Relaxed structures from a DFT study of Sn on W's site at the 1/2⟨111⟩ screw dislocation in W (Im-3m)

They can include metastable forms and reference structures, such as a clean host or a free molecule. Learned potentials proposed many of the starting structures, and made any amorphous part.

The defect in the dipole's cell (SnW692), relaxed in PBEsol with the first 510 atoms held:
693
Lattice="27.0911 -24.573 1.3645 27.0911 24.573 -1.3645 0 0 8.1959" pbc="T T T"
W 27.739 21.22 -1.048
W 14.846 12.286 -0.56
W 38.057 12.286 -0.622
W 18.725 10.058 -0.394
W 34.188 10.056 -0.444
W 18.725 14.513 -0.394
W 34.188 14.516 -0.444
W 18.73 5.598 -0.292
W 22.596 7.825 -0.271
W 30.321 7.82 -0.297
W 26.46 10.053 -0.285
W 22.595 12.285 -0.315
W 30.324 12.285 -0.341
W 26.46 14.517 -0.285
W 22.596 16.746 -0.27
W 30.321 16.75 -0.297
W 30.312 3.35 -0.165
W 26.457 5.587 -0.202
W 26.457 18.983 -0.201
W 30.312 21.222 -0.164
W 18.73 1.13 -0.056
W 9.648 3.382 -0.082
W 22.593 3.359 -0.137
W 44.512 5.593 -0.102
W 26.447 1.117 -0.048
W 26.448 23.455 -0.047
W 40.648 3.377 0.072
W 9.663 7.834 0.073
W 18.719 -3.354 0.215
W 34.16 -3.37 0.227
W 14.889 -1.138 0.218
W 38.027 -1.144 0.23
W 40.638 7.83 0.151
W 47.11 -3.366 0.29
W 13.558 5.616 0.33
W 13.552 10.061 0.293
W 4.501 -1.111 0.377
W 43.255 -1.134 0.372
W 50.966 -1.122 0.412
W 36.764 5.599 0.416
W 36.767 10.057 0.356
W 36.767 14.515 0.355
W 14.84 -5.6 0.491
W 8.349 1.134 0.536
W 47.103 1.11 0.531
W 17.436 7.83 0.506
W 32.897 7.823 0.546
W 17.432 12.285 0.46
W 32.9 12.285 0.502
W 32.897 16.749 0.546
W 38.052 -10.062 0.614
W 38.046 -5.617 0.577
W 21.306 10.056 0.584
W 29.036 10.053 0.603
W 25.172 12.285 0.616
W 21.306 14.514 0.584
W 29.035 14.518 0.603
W 13.577 1.143 0.677
W 36.715 1.137 0.689
W 17.444 3.369 0.681
W 32.885 3.353 0.693
W 21.307 5.595 0.679
W 29.031 5.586 0.688
W 25.172 7.822 0.658
W 25.172 16.748 0.659
W 21.307 18.976 0.68
W 29.031 18.985 0.689
W 10.966 -7.831 0.756
W 41.941 -7.835 0.835
W 10.956 -3.378 0.835
W 25.167 3.355 0.781
W 43.236 3.365 0.773
W 25.166 21.217 0.783
W 21.302 1.125 0.865
W 29.02 1.113 0.852
W 8.365 5.604 0.854
W 43.219 7.826 0.924
W 7.092 -5.594 1.009
W 41.956 -3.383 0.989
W 17.446 -1.116 1.026
W 25.157 -1.118 0.955
W 32.874 -1.131 0.963
W 45.821 -5.601 1.074
W 39.346 1.143 1.141
W 12.257 3.415 1.137
W 39.347 5.603 1.138
W 12.257 7.837 1.137
W 39.348 10.059 1.138
W 49.684 -3.36 1.23
W 7.067 -1.116 1.246
W 17.422 -5.593 1.263
W 36.739 -3.383 1.285
W 45.821 -1.131 1.311
W 16.141 10.059 1.327
W 35.477 12.286 1.317
W 16.141 14.512 1.328
W 36.754 -7.834 1.438
W 13.556 -3.378 1.437
W 3.211 1.126 1.408
W 49.675 1.114 1.422
W 16.149 5.603 1.419
W 35.477 7.826 1.351
W 35.476 16.746 1.351
W 13.547 -12.287 1.528
W 13.547 -7.831 1.515
W 35.459 3.365 1.501
W 20.017 7.828 1.501
W 23.884 10.054 1.53
W 31.611 10.053 1.461
W 20.015 12.285 1.454
W 27.748 12.285 1.518
W 23.884 14.516 1.531
W 31.611 14.518 1.461
W 20.017 16.743 1.502
W 10.935 1.141 1.594
W 41.98 1.137 1.584
W 7.069 3.37 1.591
W 45.81 3.354 1.582
W 23.882 5.591 1.617
W 31.605 5.588 1.551
W 27.747 7.82 1.56
W 27.747 16.75 1.561
W 23.882 18.98 1.618
W 31.605 18.983 1.552
W 40.643 -10.062 1.658
W 40.648 -5.617 1.696
W 16.163 1.133 1.737
W 31.592 1.111 1.744
W 20.019 3.365 1.655
W 27.739 3.351 1.683
W 27.739 21.22 1.684
W 9.673 -5.6 1.781
W 23.876 1.121 1.778
W 27.728 -23.452 1.859
W 44.527 -7.831 1.871
W 20.012 -1.111 1.896
W 27.729 -1.121 1.861
W 35.441 -1.134 1.903
W 10.956 5.617 1.943
W 41.931 5.599 1.859
W 41.928 10.058 1.919
W 44.535 -3.37 2.048
W 40.669 -1.142 2.046
W 5.793 -3.355 2.058
W 16.145 -3.365 2.138
W 9.624 -1.138 2.056
W 38.057 7.83 2.124
W 38.057 12.286 2.11
W 35.455 -5.603 2.22
W 1.929 -1.114 2.218
W 48.393 -1.127 2.232
W 38.048 3.378 2.202
W 14.85 7.834 2.201
W 14.846 12.286 2.172
W 16.128 -7.826 2.288
W 5.783 1.13 2.329
W 52.247 1.117 2.321
W 18.725 10.058 2.338
W 34.188 10.056 2.288
W 18.725 14.513 2.338
W 34.188 14.516 2.288
W 44.537 1.116 2.394
W 14.865 3.382 2.354
W 18.73 5.598 2.44
W 34.182 5.592 2.377
W 30.321 7.82 2.435
W 26.46 10.053 2.447
W 22.595 12.285 2.417
W 30.324 12.285 2.391
W 26.46 14.517 2.447
W 30.321 16.75 2.435
W 39.348 -12.287 2.501
W 12.256 -10.059 2.502
W 39.347 -7.838 2.502
W 12.257 -5.603 2.502
W 39.347 -3.416 2.502
W 12.258 -1.144 2.499
W 26.457 5.587 2.53
W 22.596 7.825 2.461
W 22.596 16.746 2.462
W 26.457 18.983 2.531
W 34.158 1.115 2.613
W 9.648 3.382 2.65
W 22.593 3.359 2.595
W 30.312 3.35 2.567
W 44.512 5.593 2.63
W 30.312 21.222 2.568
W 18.73 1.13 2.676
W 26.447 1.117 2.684
W 26.448 23.455 2.685
W 43.239 -5.604 2.786
W 22.584 -1.114 2.787
W 30.302 -1.126 2.774
W 40.648 3.377 2.804
W 9.663 7.834 2.805
W 8.368 -3.366 2.867
W 18.719 -3.354 2.947
W 40.638 7.83 2.883
W 34.16 -3.37 2.959
W 47.11 -3.366 3.022
W 14.889 -1.138 2.95
W 38.027 -1.144 2.962
W 13.552 10.061 3.025
W 4.501 -1.111 3.109
W 43.255 -1.134 3.104
W 50.966 -1.122 3.144
W 13.558 5.616 3.062
W 36.764 5.599 3.148
W 36.767 10.057 3.088
W 36.767 14.515 3.087
W 14.84 -5.6 3.223
W 17.436 7.83 3.238
W 17.432 12.285 3.192
W 32.9 12.285 3.234
W 38.052 -14.512 3.345
W 14.837 -10.058 3.283
W 38.052 -10.062 3.346
W 38.046 -5.617 3.309
W 8.349 1.134 3.268
W 47.103 1.11 3.263
W 32.897 7.823 3.278
W 21.306 10.056 3.316
W 29.036 10.053 3.335
W 25.172 12.285 3.348
W 21.306 14.514 3.316
W 29.035 14.518 3.335
W 32.897 16.749 3.278
W 13.577 1.143 3.409
W 36.715 1.138 3.421
W 17.444 3.369 3.413
W 32.885 3.353 3.425
W 21.307 5.595 3.411
W 29.031 5.586 3.42
W 25.172 7.822 3.39
W 25.172 16.748 3.391
W 21.307 18.976 3.412
W 29.031 18.985 3.421
W 10.966 -7.831 3.488
W 25.167 3.355 3.513
W 43.236 3.365 3.505
W 25.166 21.217 3.515
W 41.941 -7.835 3.567
W 10.956 -3.378 3.567
W 21.302 1.125 3.597
W 29.02 1.113 3.584
W 8.365 5.604 3.586
W 7.092 -5.594 3.741
W 41.956 -3.383 3.721
W 25.157 -1.118 3.687
W 32.874 -1.131 3.695
W 43.219 7.826 3.656
W 45.821 -5.601 3.806
W 17.446 -1.116 3.758
W 39.346 1.143 3.873
W 12.257 3.415 3.869
W 39.347 5.603 3.87
W 12.257 7.837 3.869
W 39.348 10.059 3.87
W 17.422 -5.593 3.995
W 36.739 -3.383 4.017
W 49.684 -3.36 3.962
W 7.067 -1.116 3.978
W 45.821 -1.131 4.042
W 35.477 12.286 4.049
W 3.211 1.126 4.14
W 35.477 7.826 4.083
W 16.141 10.059 4.059
W 16.141 14.512 4.06
W 35.476 16.746 4.083
W 13.547 -7.831 4.247
W 36.754 -7.834 4.17
W 13.556 -3.378 4.169
W 49.675 1.114 4.154
W 35.459 3.365 4.233
W 16.149 5.603 4.151
W 20.017 7.828 4.233
W 31.611 10.053 4.193
W 20.015 12.285 4.186
W 31.611 14.518 4.193
W 20.017 16.743 4.234
W 13.547 -12.287 4.26
W 10.935 1.141 4.326
W 41.98 1.137 4.316
W 7.069 3.37 4.323
W 45.811 3.354 4.314
W 23.882 5.591 4.349
W 31.605 5.588 4.283
W 27.747 7.82 4.292
W 23.884 10.054 4.262
W 27.748 12.285 4.25
W 23.884 14.516 4.263
W 27.747 16.75 4.293
W 31.605 18.983 4.283
W 40.643 -10.062 4.39
W 40.648 -5.617 4.428
W 20.019 3.365 4.387
W 27.739 3.351 4.415
W 23.882 18.98 4.35
W 27.739 21.22 4.416
W 9.673 -5.6 4.513
W 16.163 1.133 4.469
W 23.876 1.121 4.51
W 31.592 1.111 4.475
W 27.728 -23.452 4.591
W 44.527 -7.831 4.603
W 20.012 -1.111 4.628
W 27.729 -1.121 4.593
W 35.441 -1.134 4.635
W 41.931 5.599 4.591
W 10.956 5.617 4.675
W 41.928 10.058 4.651
W 5.793 -3.355 4.79
W 44.535 -3.37 4.78
W 9.624 -1.138 4.788
W 40.669 -1.142 4.778
W 38.057 12.286 4.842
W 16.145 -3.365 4.87
W 38.048 3.378 4.934
W 14.85 7.834 4.933
W 38.057 7.83 4.856
W 14.846 12.286 4.904
W 16.128 -7.827 5.02
W 35.455 -5.603 4.952
W 1.929 -1.114 4.95
W 48.393 -1.127 4.964
W 34.188 10.056 5.02
W 34.188 14.516 5.02
W 5.783 1.13 5.061
W 44.537 1.116 5.126
W 52.247 1.117 5.053
W 14.865 3.382 5.086
W 34.182 5.592 5.109
W 18.725 10.058 5.07
W 22.595 12.285 5.149
W 30.324 12.285 5.123
W 18.725 14.513 5.07
W 39.348 -12.287 5.233
W 12.256 -10.059 5.234
W 39.347 -7.838 5.234
W 12.257 -5.603 5.234
W 39.347 -3.416 5.234
W 12.258 -1.144 5.231
W 18.73 5.598 5.172
W 22.596 7.825 5.193
W 30.321 7.82 5.167
W 26.46 10.053 5.179
W 26.46 14.517 5.179
W 22.596 16.746 5.194
W 30.321 16.75 5.167
W 34.158 1.115 5.345
W 22.593 3.359 5.327
W 30.312 3.35 5.299
W 26.457 5.587 5.262
W 26.457 18.983 5.263
W 30.312 21.222 5.3
W 18.73 1.13 5.408
W 26.447 1.117 5.416
W 9.648 3.382 5.382
W 44.512 5.593 5.362
W 26.448 23.455 5.417
W 43.239 -5.604 5.518
W 22.584 -1.114 5.519
W 30.302 -1.126 5.506
W 40.648 3.377 5.536
W 9.663 7.834 5.537
W 8.368 -3.366 5.599
W 40.638 7.83 5.615
W 18.719 -3.354 5.679
W 34.16 -3.37 5.691
W 14.889 -1.138 5.682
W 38.027 -1.144 5.694
W 47.11 -3.366 5.754
W 4.501 -1.111 5.841
W 43.255 -1.134 5.836
W 13.558 5.616 5.794
W 13.552 10.061 5.757
W 36.767 10.057 5.819
W 36.767 14.515 5.819
W 50.966 -1.122 5.876
W 36.764 5.599 5.88
W 17.432 12.285 5.924
W 14.837 -10.058 6.015
W 14.84 -5.6 5.955
W 38.046 -5.617 6.041
W 8.349 1.134 6
W 47.103 1.11 5.995
W 17.436 7.83 5.97
W 32.897 7.823 6.01
W 21.306 10.056 6.048
W 32.9 12.285 5.966
W 21.306 14.514 6.048
W 32.897 16.749 6.01
W 38.052 -14.512 6.077
W 38.052 -10.062 6.078
W 13.577 1.143 6.141
W 17.444 3.369 6.145
W 21.307 5.595 6.143
W 25.172 7.822 6.122
W 29.036 10.053 6.067
W 25.172 12.285 6.08
W 29.035 14.518 6.067
W 25.172 16.748 6.123
W 21.307 18.976 6.144
W 10.966 -7.831 6.22
W 36.715 1.138 6.153
W 25.167 3.355 6.245
W 32.885 3.353 6.157
W 43.236 3.365 6.237
W 29.031 5.586 6.152
W 29.031 18.985 6.153
W 25.166 21.217 6.247
W 41.941 -7.835 6.299
W 10.956 -3.378 6.299
W 21.302 1.125 6.329
W 29.02 1.113 6.316
W 8.365 5.604 6.318
W 25.157 -1.118 6.419
W 32.874 -1.131 6.427
W 43.219 7.826 6.388
W 7.092 -5.594 6.473
W 45.821 -5.601 6.538
W 41.956 -3.383 6.453
W 17.446 -1.116 6.49
W 39.346 1.143 6.604
W 12.257 3.415 6.601
W 39.347 5.603 6.602
W 12.257 7.837 6.601
W 39.348 10.059 6.602
W 17.422 -5.593 6.727
W 36.739 -3.383 6.749
W 49.684 -3.36 6.693
W 7.067 -1.116 6.71
W 45.821 -1.131 6.774
W 35.477 7.826 6.815
W 16.141 10.059 6.791
W 35.477 12.286 6.781
W 16.141 14.512 6.792
W 35.476 16.746 6.815
W 36.754 -7.834 6.902
W 13.556 -3.378 6.901
W 3.211 1.126 6.872
W 49.675 1.114 6.886
W 16.149 5.603 6.883
W 31.611 10.053 6.925
W 20.015 12.285 6.918
W 31.611 14.518 6.926
W 13.547 -12.287 6.992
W 13.547 -7.831 6.979
W 41.98 1.137 7.048
W 35.459 3.365 6.965
W 45.81 3.354 7.046
W 31.605 5.588 7.015
W 20.017 7.828 6.965
W 27.747 7.82 7.024
W 23.884 10.054 6.994
W 27.748 12.285 6.982
W 23.884 14.516 6.995
W 20.017 16.743 6.966
W 27.747 16.75 7.025
W 31.605 18.983 7.016
W 40.643 -10.062 7.122
W 10.935 1.141 7.058
W 7.069 3.37 7.055
W 20.019 3.365 7.119
W 27.739 3.351 7.147
W 23.882 5.591 7.081
W 23.882 18.98 7.082
W 9.673 -5.6 7.245
W 40.648 -5.617 7.16
W 16.163 1.133 7.201
W 23.876 1.121 7.242
W 31.592 1.111 7.208
W 27.728 -23.452 7.323
W 44.527 -7.831 7.335
W 27.729 -1.121 7.325
W 41.931 5.599 7.323
W 20.012 -1.111 7.36
W 35.441 -1.134 7.367
W 10.956 5.617 7.407
W 41.928 10.058 7.383
W 5.793 -3.355 7.522
W 44.535 -3.37 7.512
W 9.624 -1.138 7.52
W 40.669 -1.142 7.51
W 16.145 -3.365 7.602
W 38.057 7.83 7.588
W 35.455 -5.603 7.684
W 1.929 -1.114 7.682
W 48.393 -1.127 7.696
W 38.048 3.378 7.666
W 14.85 7.834 7.665
W 16.128 -7.827 7.752
W 5.783 1.13 7.793
W 52.247 1.117 7.785
W 14.865 3.382 7.819
W 34.182 5.592 7.841
W 44.537 1.116 7.858
W 39.348 -12.287 7.966
W 12.256 -10.059 7.966
W 39.347 -7.838 7.966
W 12.257 -5.603 7.966
W 39.347 -3.416 7.966
W 12.258 -1.144 7.963
W 34.158 1.115 8.077
W 43.239 -5.604 8.25
W 30.302 -1.126 8.238
W 8.368 -3.366 8.331
W 22.584 -1.114 8.251
W 14.837 -10.058 8.748
W 38.052 -14.512 8.809
W 4.496 3.363 0.618
W 47.089 5.588 0.724
W 29.012 -3.357 1.044
W 25.146 -18.987 1.107
W 25.146 -5.585 1.108
W 21.292 -3.351 1.072
W 32.876 -18.975 1.198
W 21.281 -16.754 1.203
W 29.013 -16.755 1.175
W 25.146 -14.513 1.196
W 21.271 -12.286 1.246
W 29.002 -12.286 1.229
W 25.146 -10.059 1.196
W 21.281 -7.819 1.204
W 29.013 -7.817 1.175
W 32.876 -5.597 1.199
W 32.882 -14.514 1.301
W 32.882 -10.058 1.301
W 17.414 -14.517 1.35
W 17.414 -10.056 1.35
W 36.759 -12.287 1.468
W 23.865 -21.222 1.955
W 27.723 -18.984 2.02
W 27.723 -5.588 2.021
W 23.865 -3.351 1.956
W 31.586 -3.363 1.984
W 23.853 -16.76 2.074
W 31.589 -16.746 2.137
W 27.749 -14.57 2.084
W 23.798 -12.286 2.101
W 27.749 -10.001 2.085
W 23.853 -7.812 2.075
W 31.589 -7.826 2.138
W 19.998 -5.587 2.088
W 19.99 -14.519 2.177
W 31.6 -12.286 2.182
W 19.991 -10.053 2.177
W 35.465 -14.513 2.312
W 16.124 -12.286 2.322
W 35.465 -10.06 2.312
W 48.382 3.348 2.438
W 26.437 -21.219 2.856
W 26.438 -3.353 2.858
W 22.572 -18.987 2.953
W 30.297 -18.978 2.957
W 26.433 -16.762 2.979
W 22.558 -14.525 3.036
Sn 26.439 -12.286 3.023
W 22.558 -10.047 3.036
W 26.433 -7.809 2.979
W 22.572 -5.586 2.953
W 30.297 -5.594 2.958
W 18.705 -16.75 3.093
W 34.17 -16.743 3.133
W 30.309 -14.521 3.055
W 18.703 -12.286 3.134
W 30.309 -10.05 3.056
W 18.705 -7.822 3.093
W 34.17 -7.829 3.134
W 34.173 -12.286 3.181
W 4.494 3.364 3.349
W 47.088 5.587 3.455
W 29.012 -21.215 3.774
W 25.146 -18.987 3.84
W 25.146 -5.585 3.841
W 29.011 -3.358 3.775
W 21.291 -3.349 3.803
W 32.875 -18.974 3.929
W 21.281 -16.753 3.936
W 29.014 -16.755 3.912
W 25.114 -14.569 3.943
W 25.114 -10.002 3.944
W 21.281 -7.819 3.936
W 29.014 -7.817 3.913
W 32.875 -5.598 3.931
W 32.882 -14.514 4.034
W 21.271 -12.286 3.984
W 29.071 -12.286 3.98
W 32.882 -10.058 4.034
W 17.415 -14.517 4.082
W 17.415 -10.056 4.082
W 36.762 -12.287 4.199
W 23.865 -21.223 4.687
W 31.585 -3.365 4.715
W 23.864 -3.349 4.688
W 27.723 -18.984 4.753
W 23.853 -16.759 4.812
W 27.717 -14.511 4.835
W 23.862 -12.286 4.847
W 27.717 -10.06 4.836
W 23.852 -7.812 4.813
W 19.997 -5.587 4.82
W 27.723 -5.588 4.754
W 31.589 -16.747 4.87
W 19.99 -14.519 4.91
W 31.599 -12.286 4.92
W 19.99 -10.053 4.91
W 31.589 -7.826 4.871
W 35.466 -14.513 5.044
W 35.467 -10.06 5.044
W 16.126 -12.286 5.053
W 48.383 3.35 5.17
W 26.437 -21.218 5.588
W 26.437 -3.355 5.59
W 22.57 -18.992 5.684
W 30.299 -18.98 5.69
W 26.435 -16.759 5.715
W 26.435 -7.813 5.716
W 22.57 -5.581 5.685
W 30.299 -5.593 5.691
W 18.707 -16.75 5.825
W 22.559 -14.522 5.772
W 30.306 -14.522 5.791
W 26.432 -12.286 5.811
W 22.559 -10.05 5.772
W 30.307 -10.05 5.792
W 18.707 -7.823 5.825
W 34.169 -16.742 5.865
W 18.701 -12.286 5.868
W 34.178 -12.286 5.914
W 34.169 -7.831 5.866
W 4.495 3.365 6.081
W 47.088 5.587 6.188
W 29.011 -21.216 6.505
W 21.291 -3.35 6.536
W 29.011 -3.357 6.507
W 25.145 -18.986 6.57
W 29.007 -16.744 6.637
W 29.008 -7.828 6.638
W 25.145 -5.586 6.571
W 32.877 -18.975 6.661
W 21.283 -16.754 6.666
W 25.137 -14.529 6.658
W 21.283 -12.286 6.708
W 29.024 -12.286 6.691
W 25.136 -10.043 6.658
W 21.283 -7.818 6.667
W 32.876 -5.597 6.662
W 17.413 -14.518 6.814
W 32.882 -14.513 6.764
W 17.414 -10.055 6.813
W 32.882 -10.06 6.764
W 36.76 -12.287 6.932
W 23.865 -21.224 7.42
W 31.586 -3.364 7.448
W 23.865 -3.349 7.421
W 27.724 -18.982 7.486
W 23.859 -16.749 7.546
W 23.859 -7.823 7.546
W 27.725 -5.589 7.487
W 31.587 -16.747 7.603
W 19.99 -14.518 7.643
W 27.727 -14.529 7.568
W 23.842 -12.286 7.582
W 19.991 -10.055 7.643
W 27.727 -10.042 7.569
W 31.588 -7.825 7.604
W 19.997 -5.587 7.553
W 31.587 -12.286 7.654
W 35.466 -14.514 7.776
W 16.126 -12.286 7.786
W 35.467 -10.059 7.777
W 48.383 3.35 7.903
W 26.438 -21.218 8.32
W 26.438 -3.355 8.321
W 22.571 -18.989 8.415
W 30.3 -18.982 8.42
W 26.431 -16.759 8.439
W 26.431 -12.286 8.431
W 26.431 -7.812 8.439
W 22.572 -5.584 8.416
W 30.3 -5.59 8.421
W 22.561 -14.525 8.495
W 30.308 -14.518 8.516
W 30.308 -10.054 8.516
W 22.561 -10.047 8.496
W 18.706 -16.75 8.557
W 34.169 -16.743 8.596
W 18.698 -12.286 8.599
W 34.176 -12.286 8.643
W 18.706 -7.823 8.557
W 34.169 -7.83 8.597
W 29.012 -21.216 9.238

The defect in the perfect supercell (SnW215), relaxed in PBEsol with the first 36 atoms held:
216
Lattice="20.6059 0 -0.9107 11.5908 20.0759 0 0 0 8.1959" pbc="T T T"
W 7.727 8.923 0
W 11.591 11.153 0
W 23.182 13.384 0
W 19.318 15.615 0
W 10.303 8.923 0.911
W 6.439 11.153 0.911
W 18.03 13.384 0.911
W 21.894 15.615 0.911
W 9.015 6.692 1.821
W 9.015 11.153 1.821
W 20.606 13.384 1.821
W 20.606 17.845 1.821
W 7.727 8.923 2.732
W 11.591 11.153 2.732
W 23.182 13.384 2.732
W 19.318 15.615 2.732
W 10.303 8.923 3.643
W 6.439 11.153 3.643
W 18.03 13.384 3.643
W 21.894 15.615 3.643
W 9.015 6.692 4.553
W 9.015 11.153 4.553
W 20.606 13.384 4.553
W 20.606 17.845 4.553
W 7.727 8.923 5.464
W 11.591 11.153 5.464
W 23.182 13.384 5.464
W 19.318 15.615 5.464
W 10.303 8.923 6.375
W 6.439 11.153 6.375
W 18.03 13.384 6.375
W 21.894 15.615 6.375
W 9.015 6.692 7.285
W 9.015 11.153 7.285
W 20.606 13.384 7.285
W 20.606 17.845 7.285
W 7.728 0 0.001
W 3.874 2.231 -0.004
W 11.592 2.231 -0.002
Sn 19.318 2.231 0
W 7.728 4.461 0.001
W 15.444 4.469 0.001
W 3.866 6.694 -0.001
W 11.589 6.693 0.001
W 19.318 6.703 0
W 15.455 8.924 0.002
W 23.182 8.924 -0.002
W 19.318 11.155 0
W 7.727 13.382 0
W 15.455 13.382 0
W 11.591 15.611 0.001
W 27.045 15.613 0.003
W 15.456 17.843 0
W 23.18 17.845 0
W 27.033 20.071 0.001
W 10.302 0 0.91
W 6.438 2.23 0.913
W 14.157 2.231 0.916
W 2.588 4.466 0.91
W 10.303 4.462 0.91
W 18.001 4.515 0.933
W 6.441 6.692 0.911
W 14.165 6.694 0.911
W 21.898 6.7 0.913
W 18.03 8.926 0.91
W 14.166 11.156 0.911
W 21.895 11.155 0.91
W 10.303 13.383 0.911
W 25.757 13.383 0.91
W 14.166 15.614 0.91
W 10.303 17.834 0.912
W 18.032 17.844 0.91
W 25.756 17.843 0.912
W 29.59 20.025 0.935
W 14.178 20.069 0.911
W 5.154 -0.001 1.822
W 12.876 0 1.822
W 20.603 0.006 1.817
W 1.347 2.231 1.844
W 9.018 2.231 1.82
W 16.748 2.232 1.817
W 5.154 4.462 1.822
W 12.876 4.462 1.822
W 20.604 4.456 1.817
W 16.738 6.7 1.825
W 5.152 8.924 1.821
W 12.877 8.925 1.822
W 20.607 8.925 1.821
W 16.742 11.154 1.822
W 24.47 11.155 1.821
W 12.879 13.382 1.822
W 9.013 15.612 1.823
W 16.743 15.613 1.821
W 24.468 15.613 1.822
W 12.883 17.836 1.825
W 28.327 17.837 1.825
W 7.729 0 2.733
W 3.871 2.23 2.735
W 11.588 2.231 2.732
W 7.73 4.461 2.732
W 15.446 4.465 2.737
W 3.866 6.694 2.732
W 11.59 6.693 2.733
W 19.32 6.702 2.735
W 15.452 8.928 2.735
W 23.183 8.925 2.731
W 19.319 11.154 2.732
W 7.727 13.382 2.733
W 15.454 13.385 2.732
W 11.591 15.613 2.733
W 27.042 15.609 2.736
W 15.456 17.842 2.733
W 23.181 17.845 2.733
W 27.035 20.073 2.737
W 19.316 2.23 2.787
W 10.302 -0.001 3.642
W 6.446 2.23 3.645
W 14.169 2.231 3.64
W 2.583 4.469 3.646
W 10.301 4.463 3.642
W 18.024 4.473 3.646
W 6.44 6.692 3.643
W 14.167 6.696 3.642
W 21.894 6.69 3.637
W 18.029 8.924 3.641
W 14.167 11.154 3.644
W 21.895 11.156 3.641
W 10.302 13.384 3.644
W 25.757 13.384 3.643
W 14.167 15.612 3.642
W 10.303 17.836 3.648
W 18.031 17.845 3.643
W 25.757 17.843 3.642
W 14.173 20.069 3.647
W 29.613 20.065 3.648
W 20.614 4.473 4.549
W 12.876 17.849 4.55
W 5.153 0.001 4.553
W 12.877 0.002 4.555
W 1.302 2.23 4.557
W 9.015 2.231 4.553
W 16.728 2.232 4.551
W 5.154 4.46 4.552
W 12.877 4.46 4.555
W 16.745 6.689 4.558
W 5.154 8.924 4.552
W 12.876 8.924 4.555
W 20.609 8.925 4.555
W 16.743 11.156 4.555
W 24.47 11.153 4.553
W 12.878 13.381 4.553
W 9.012 15.613 4.552
W 16.745 15.613 4.552
W 24.467 15.614 4.555
W 28.333 17.848 4.56
W 19.321 2.232 5.41
W 7.729 -0.002 5.465
W 3.861 2.231 5.467
W 11.585 2.231 5.462
W 7.729 4.462 5.465
W 15.448 4.468 5.461
W 3.864 6.695 5.465
W 11.59 6.692 5.464
W 19.317 6.702 5.459
W 15.454 8.926 5.466
W 23.185 8.928 5.461
W 19.319 11.153 5.463
W 7.726 13.381 5.465
W 15.454 13.383 5.463
W 11.591 15.614 5.466
W 27.044 15.612 5.466
W 15.454 17.842 5.466
W 23.181 17.846 5.464
W 11.597 20.065 5.462
W 27.038 20.069 5.461
W 10.301 0.001 6.374
W 18.032 0.006 6.38
W 6.443 2.23 6.375
W 14.159 2.231 6.373
W 21.888 2.23 6.38
W 2.586 4.464 6.37
W 10.301 4.462 6.374
W 18.034 4.456 6.38
W 6.44 6.693 6.374
W 14.165 6.695 6.375
W 21.9 6.7 6.372
W 18.03 8.925 6.374
W 14.166 11.152 6.375
W 21.894 11.156 6.374
W 10.302 13.383 6.375
W 25.757 13.383 6.375
W 14.169 15.61 6.372
W 10.3 17.835 6.372
W 18.03 17.845 6.374
W 25.755 17.844 6.376
W 14.175 20.073 6.371
W 5.154 0 7.285
W 12.876 -0.001 7.285
W 9.012 2.231 7.287
W 16.683 2.231 7.264
W 5.154 4.461 7.285
W 12.877 4.462 7.285
W 20.637 4.513 7.262
W 16.738 6.701 7.283
W 5.153 8.924 7.285
W 12.878 8.924 7.286
W 20.608 8.925 7.285
W 16.742 11.155 7.285
W 24.47 11.154 7.286
W 12.879 13.383 7.285
W 9.014 15.612 7.287
W 16.744 15.612 7.285
W 24.469 15.614 7.286
W 12.883 17.837 7.283
W 28.329 17.837 7.284
W 11.62 20.023 8.175
